Relaxed crystal structures

Hf15PdSi16 (Cm), relaxed in r2SCAN:
{"group": "Cm", "cell": {"a": 10.454, "b": 15.039, "c": 8.61, "beta": 127.02}, "sites": [["Hf", "2a", 0, 0, 0], ["Hf", "2a", 0.1253, 0, 0.4983], ["Hf", "2a", 0.4989, 0, 0.9947], ["Hf", "4b", 0.1236, 0.2491, 0.4976], ["Hf", "4b", 0.1731, 0.376, 0.8483], ["Hf", "4b", 0.1739, 0.1241, 0.8498], ["Hf", "4b", 0.295, 0.1264, 0.3463], ["Hf", "4b", 0.2983, 0.3751, 0.3484], ["Hf", "4b", 0.5, 0.25, 0.9957], ["Pd", "2a", 0.5788, 0, 0.4678], ["Si", "2a", 0.3034, 0, 0.1277], ["Si", "2a", 0.4448, 0, 0.6275], ["Si", "2a", 0.8078, 0, 0.1294], ["Si", "2a", 0.9462, 0, 0.6274], ["Si", "4b", 0.309, 0.2502, 0.13], ["Si", "4b", 0.3436, 0.3779, 0.7069], ["Si", "4b", 0.3509, 0.125, 0.7155], ["Si", "4b", 0.4468, 0.2507, 0.6314], ["Si", "4b", 0.4877, 0.3749, 0.2145], ["Si", "4b", 0.4886, 0.1244, 0.2196]]}

SrHf15Si16 (Cm), relaxed in r2SCAN:
{"group": "Cm", "cell": {"a": 10.565, "b": 15.09, "c": 8.718, "beta": 126.89}, "sites": [["Sr", "2a", 0, 0, 0], ["Hf", "2a", 0.1258, 0, 0.5049], ["Hf", "2a", 0.498, 0, 0.0013], ["Hf", "2a", 0.6237, 0, 0.5026], ["Hf", "4b", 0.1204, 0.2502, 0.5019], ["Hf", "4b", 0.3213, 0.3732, 0.1513], ["Hf", "4b", 0.3277, 0.1253, 0.1556], ["Hf", "4b", 0.4463, 0.3747, 0.6445], ["Hf", "4b", 0.4478, 0.1267, 0.6531], ["Hf", "4b", 0.4976, 0.25, 0.0049], ["Si", "2a", 0.1838, 0, 0.8633], ["Si", "2a", 0.3212, 0, 0.3785], ["Si", "2a", 0.6691, 0, 0.8675], ["Si", "2a", 0.8149, 0, 0.3676], ["Si", "4b", 0.1329, 0.3756, 0.2848], ["Si", "4b", 0.1379, 0.1279, 0.2934], ["Si", "4b", 0.1723, 0.2482, 0.87], ["Si", "4b", 0.2642, 0.3717, 0.7792], ["Si", "4b", 0.2728, 0.1261, 0.7834], ["Si", "4b", 0.3137, 0.2506, 0.3707]]}

Hf15RuSi16 (Cm), relaxed in r2SCAN:
{"group": "Cm", "cell": {"a": 10.399, "b": 15.081, "c": 8.582, "beta": 127.28}, "sites": [["Hf", "2a", 0, 0, 0], ["Hf", "2a", 0.1258, 0, 0.5024], ["Hf", "2a", 0.4978, 0, 0.9987], ["Hf", "4b", 0.0004, 0.2494, 0.0024], ["Hf", "4b", 0.1223, 0.2469, 0.5], ["Hf", "4b", 0.3205, 0.3774, 0.1495], ["Hf", "4b", 0.3223, 0.1245, 0.1499], ["Hf", "4b", 0.4483, 0.1256, 0.6513], ["Hf", "4b", 0.4506, 0.3747, 0.6528], ["Ru", "2a", 0.6377, 0, 0.5349], ["Si", "2a", 0.1781, 0, 0.8697], ["Si", "2a", 0.3325, 0, 0.3793], ["Si", "2a", 0.6742, 0, 0.8645], ["Si", "2a", 0.8148, 0, 0.3744], ["Si", "4b", 0.1332, 0.3785, 0.2949], ["Si", "4b", 0.1341, 0.1234, 0.283], ["Si", "4b", 0.1774, 0.2511, 0.869], ["Si", "4b", 0.2663, 0.3762, 0.7746], ["Si", "4b", 0.272, 0.1254, 0.785], ["Si", "4b", 0.3128, 0.251, 0.3682]]}

Hf15CdSi16 (Cm), relaxed in r2SCAN:
{"group": "Cm", "cell": {"a": 10.471, "b": 15.066, "c": 8.652, "beta": 126.93}, "sites": [["Hf", "2a", 0, 0, 0], ["Hf", "2a", 0.1272, 0, 0.5014], ["Hf", "2a", 0.499, 0, 0.9959], ["Hf", "4b", 0.0028, 0.25, 0.9996], ["Hf", "4b", 0.1259, 0.2502, 0.4977], ["Hf", "4b", 0.1756, 0.1256, 0.8502], ["Hf", "4b", 0.1774, 0.3759, 0.8535], ["Hf", "4b", 0.3003, 0.1246, 0.3494], ["Hf", "4b", 0.3009, 0.3746, 0.3517], ["Cd", "2a", 0.6214, 0, 0.5143], ["Si", "2a", 0.3031, 0, 0.1255], ["Si", "2a", 0.4422, 0, 0.6383], ["Si", "2a", 0.8103, 0, 0.1338], ["Si", "2a", 0.952, 0, 0.6318], ["Si", "4b", 0.3112, 0.2507, 0.1324], ["Si", "4b", 0.3524, 0.1263, 0.7191], ["Si", "4b", 0.3555, 0.3735, 0.7185], ["Si", "4b", 0.4505, 0.2491, 0.6321], ["Si", "4b", 0.4881, 0.1252, 0.2148], ["Si", "4b", 0.4918, 0.3754, 0.2185]]}

MgHf15Si16 (Cm), relaxed in r2SCAN:
{"group": "Cm", "cell": {"a": 10.465, "b": 15.025, "c": 8.653, "beta": 127.05}, "sites": [["Mg", "2a", 0, 0, 0], ["Hf", "2a", 0.123, 0, 0.506], ["Hf", "2a", 0.4956, 0, 0.0016], ["Hf", "2a", 0.6223, 0, 0.5034], ["Hf", "4b", 0.1212, 0.2502, 0.5043], ["Hf", "4b", 0.3219, 0.1247, 0.1532], ["Hf", "4b", 0.3218, 0.3745, 0.1525], ["Hf", "4b", 0.4457, 0.3755, 0.65], ["Hf", "4b", 0.4471, 0.1253, 0.653], ["Hf", "4b", 0.497, 0.2505, 0.0047], ["Si", "2a", 0.176, 0, 0.8681], ["Si", "2a", 0.3155, 0, 0.3732], ["Si", "2a", 0.6733, 0, 0.872], ["Si", "2a", 0.8124, 0, 0.3699], ["Si", "4b", 0.1307, 0.3752, 0.2849], ["Si", "4b", 0.1329, 0.1249, 0.2867], ["Si", "4b", 0.173, 0.2498, 0.8706], ["Si", "4b", 0.2702, 0.1256, 0.7849], ["Si", "4b", 0.2703, 0.3751, 0.7864], ["Si", "4b", 0.3121, 0.2502, 0.3712]]}

CaHf15Si16 (Cm), relaxed in r2SCAN:
{"group": "Cm", "cell": {"a": 10.522, "b": 15.05, "c": 8.692, "beta": 127}, "sites": [["Ca", "2a", 0, 0, 0], ["Hf", "2a", 0.125, 0, 0.5032], ["Hf", "2a", 0.4978, 0, 0.9997], ["Hf", "2a", 0.6237, 0, 0.5012], ["Hf", "4b", 0.1216, 0.2502, 0.5012], ["Hf", "4b", 0.3222, 0.3737, 0.1503], ["Hf", "4b", 0.3258, 0.1251, 0.1525], ["Hf", "4b", 0.4468, 0.3749, 0.6451], ["Hf", "4b", 0.4481, 0.1259, 0.6512], ["Hf", "4b", 0.4981, 0.2504, 0.0027], ["Si", "2a", 0.1802, 0, 0.8641], ["Si", "2a", 0.3183, 0, 0.3732], ["Si", "2a", 0.6724, 0, 0.8678], ["Si", "2a", 0.8145, 0, 0.3669], ["Si", "4b", 0.1326, 0.3754, 0.283], ["Si", "4b", 0.136, 0.1265, 0.2884], ["Si", "4b", 0.1735, 0.2491, 0.8683], ["Si", "4b", 0.268, 0.3734, 0.7806], ["Si", "4b", 0.2724, 0.1257, 0.7825], ["Si", "4b", 0.3138, 0.2503, 0.369]]}

CaHf15Si16 (Cm), relaxed in PBEsol:
{"group": "Cm", "cell": {"a": 10.471, "b": 14.981, "c": 8.642, "beta": 127.06}, "sites": [["Ca", "2a", 0, 0, 0], ["Hf", "2a", 0.1256, 0, 0.5031], ["Hf", "2a", 0.498, 0, 0.9997], ["Hf", "2a", 0.6241, 0, 0.501], ["Hf", "4b", 0.1223, 0.2502, 0.5011], ["Hf", "4b", 0.3224, 0.3738, 0.1502], ["Hf", "4b", 0.3257, 0.1251, 0.1522], ["Hf", "4b", 0.4474, 0.3749, 0.6455], ["Hf", "4b", 0.4486, 0.1259, 0.6511], ["Hf", "4b", 0.4983, 0.2503, 0.0025], ["Si", "2a", 0.1796, 0, 0.8646], ["Si", "2a", 0.3187, 0, 0.3727], ["Si", "2a", 0.6726, 0, 0.868], ["Si", "2a", 0.8155, 0, 0.367], ["Si", "4b", 0.1323, 0.3754, 0.2829], ["Si", "4b", 0.1352, 0.1263, 0.2874], ["Si", "4b", 0.1735, 0.2492, 0.8684], ["Si", "4b", 0.2692, 0.3737, 0.7807], ["Si", "4b", 0.2731, 0.1256, 0.7823], ["Si", "4b", 0.3147, 0.2502, 0.369]]}

Hf15AgSi16 (Cm), relaxed in r2SCAN:
{"group": "Cm", "cell": {"a": 10.46, "b": 15.027, "c": 8.648, "beta": 126.94}, "sites": [["Hf", "2a", 0, 0, 0], ["Hf", "2a", 0.1269, 0, 0.5013], ["Hf", "2a", 0.499, 0, 0.9949], ["Hf", "4b", 0.0021, 0.2501, 0.9987], ["Hf", "4b", 0.1253, 0.2499, 0.4979], ["Hf", "4b", 0.175, 0.1246, 0.8504], ["Hf", "4b", 0.1768, 0.3757, 0.8539], ["Hf", "4b", 0.2995, 0.1248, 0.3497], ["Hf", "4b", 0.3006, 0.3745, 0.3513], ["Ag", "2a", 0.6223, 0, 0.5234], ["Si", "2a", 0.3042, 0, 0.1281], ["Si", "2a", 0.4437, 0, 0.6361], ["Si", "2a", 0.8099, 0, 0.1337], ["Si", "2a", 0.9488, 0, 0.629], ["Si", "4b", 0.3114, 0.2499, 0.1325], ["Si", "4b", 0.3521, 0.1259, 0.7184], ["Si", "4b", 0.3516, 0.3748, 0.7146], ["Si", "4b", 0.45, 0.2495, 0.6329], ["Si", "4b", 0.4899, 0.1237, 0.2195], ["Si", "4b", 0.4912, 0.3752, 0.2178]]}

Hf15RhSi16 (Cm), relaxed in r2SCAN:
{"group": "Cm", "cell": {"a": 10.428, "b": 15.05, "c": 8.589, "beta": 127.05}, "sites": [["Hf", "2a", 0, 0, 0], ["Hf", "2a", 0.1245, 0, 0.4963], ["Hf", "2a", 0.4998, 0, 0.9966], ["Hf", "4b", 0.1233, 0.2477, 0.498], ["Hf", "4b", 0.1733, 0.1237, 0.8497], ["Hf", "4b", 0.1725, 0.3759, 0.8475], ["Hf", "4b", 0.295, 0.1264, 0.3456], ["Hf", "4b", 0.2977, 0.3753, 0.3471], ["Hf", "4b", 0.4995, 0.2493, 0.9957], ["Rh", "2a", 0.5806, 0, 0.4507], ["Si", "2a", 0.3059, 0, 0.1297], ["Si", "2a", 0.4493, 0, 0.6198], ["Si", "2a", 0.8079, 0, 0.1283], ["Si", "2a", 0.9449, 0, 0.627], ["Si", "4b", 0.3089, 0.2498, 0.1296], ["Si", "4b", 0.3407, 0.3784, 0.7048], ["Si", "4b", 0.3512, 0.1239, 0.7149], ["Si", "4b", 0.4458, 0.2509, 0.6306], ["Si", "4b", 0.4868, 0.3746, 0.2131], ["Si", "4b", 0.4895, 0.1244, 0.2213]]}
